Relaxed structures: Fm-3m Pt(110) on Cmcm DyCl3(010)

3 cells of Pt(110) on 1 of DyCl3(010), with [001] along [100]; the film is strained by +1.4% and −4.0% in the plane and +2.6% along its normal. The learned potential PET-MAD placed the film on the substrate, for up to three pairs of terminations. DFT then relaxed up to 6 Å on each side of the interface, with the rest of the substrate held and the rest of the film rigid, and the same atoms of each slab alone.

The interface (24 Cl, 8 Dy and 27 Pt atoms), relaxed in r2SCAN+rVV10:
59
Lattice="3.7769 0 0 0 8.4633 0 0 0 48" pbc="T T F"
Cl 1.888 2.116 6.566
Cl 0 4.809 7.298
Cl 0 7.885 7.297
Dy 0 2.116 8.411
Dy 1.887 6.348 8.631
Cl 1.889 0.564 9.72
Cl 1.889 3.667 9.721
Cl 0 6.349 10.477
Cl 0 2.116 12.485
Cl 1.888 4.795 13.214
Cl 1.888 7.9 13.214
Dy 1.888 2.116 14.34
Dy 0 6.348 14.502
Cl 0 0.564 15.629
Cl 0 3.668 15.629
Cl 1.888 6.348 16.357
Cl 1.888 2.116 18.384
Cl 0 4.795 19.113
Cl 0 7.9 19.113
Dy 0 2.116 20.24
Dy 1.888 6.348 20.401
Cl 1.888 0.564 21.528
Cl 1.888 3.668 21.528
Cl 0 6.348 22.256
Cl 0.001 2.106 24.295
Cl 1.888 4.762 24.908
Cl 1.888 7.913 24.909
Dy 3.776 6.337 26.106
Dy 1.89 2.106 26.168
Cl 3.776 0.523 27.391
Cl 3.776 3.688 27.391
Cl 1.892 6.336 27.954
Pt 2.373 0.721 30.279
Pt 2.373 3.48 30.279
Pt 2.368 6.332 30.322
Pt 0.482 4.887 31.548
Pt 0.482 7.778 31.549
Pt 0.487 2.101 31.563
Pt 2.377 0.695 33.036
Pt 2.377 3.506 33.036
Pt 2.374 6.332 32.968
Pt 0.491 2.101 34.428
Pt 0.489 4.932 34.415
Pt 0.489 7.733 34.415
Pt 2.377 0.69 35.826
Pt 2.377 3.511 35.826
Pt 2.377 6.332 35.826
Pt 0.488 2.101 37.23
Pt 0.488 4.922 37.23
Pt 0.488 7.743 37.23
Pt 2.377 0.691 38.667
Pt 2.377 3.512 38.667
Pt 2.377 6.333 38.667
Pt 0.492 2.101 40.158
Pt 0.492 4.922 40.158
Pt 0.492 7.743 40.158
Pt 2.381 0.69 41.418
Pt 2.381 3.511 41.418
Pt 2.381 6.332 41.418

The slab of Cmcm DyCl3(010) alone (24 Cl and 8 Dy atoms), relaxed in r2SCAN+rVV10:
32
Lattice="3.7769 0 0 0 8.4633 0 0 0 35.84" pbc="T T F"
Cl 1.888 2.116 7.113
Cl 0 4.809 7.846
Cl 0 7.885 7.845
Dy 0 2.116 8.959
Dy 1.887 6.348 9.178
Cl 1.889 0.564 10.268
Cl 1.889 3.667 10.269
Cl 0 6.349 11.024
Cl 0 2.116 13.032
Cl 1.888 4.795 13.761
Cl 1.888 7.9 13.761
Dy 1.888 2.116 14.888
Dy 0 6.348 15.049
Cl 0 0.564 16.176
Cl 0 3.668 16.176
Cl 1.888 6.348 16.905
Cl 1.888 2.116 18.932
Cl 0 4.795 19.66
Cl 0 7.9 19.66
Dy 0 2.116 20.787
Dy 1.888 6.348 20.948
Cl 1.888 0.564 22.075
Cl 1.888 3.668 22.075
Cl 0 6.348 22.804
Cl 0 2.116 24.814
Cl 1.888 4.795 25.57
Cl 1.888 7.897 25.57
Dy 1.888 2.115 26.662
Dy 3.775 6.347 26.881
Cl 0 0.578 27.993
Cl 0 3.653 27.993
Cl 1.888 6.348 28.727

The strained slab of Fm-3m Pt(110) alone (27 Pt atoms), relaxed in r2SCAN+rVV10:
27
Lattice="3.7769 0 0 0 8.4633 0 0 0 25.6" pbc="T T F"
Pt 2.378 0.691 7.275
Pt 2.378 3.512 7.275
Pt 2.378 6.333 7.275
Pt 0.49 2.102 8.524
Pt 0.49 4.923 8.524
Pt 0.49 7.744 8.524
Pt 2.378 0.691 10.008
Pt 2.378 3.512 10.008
Pt 2.378 6.333 10.008
Pt 0.489 2.101 11.399
Pt 0.489 4.923 11.399
Pt 0.489 7.744 11.399
Pt 2.378 0.691 12.806
Pt 2.378 3.512 12.806
Pt 2.378 6.333 12.806
Pt 0.489 2.102 14.21
Pt 0.489 4.923 14.21
Pt 0.489 7.744 14.21
Pt 2.377 0.692 15.647
Pt 2.377 3.513 15.647
Pt 2.377 6.334 15.647
Pt 0.492 2.102 17.139
Pt 0.492 4.923 17.139
Pt 0.492 7.744 17.139
Pt 2.382 0.69 18.399
Pt 2.382 3.511 18.399
Pt 2.382 6.333 18.399
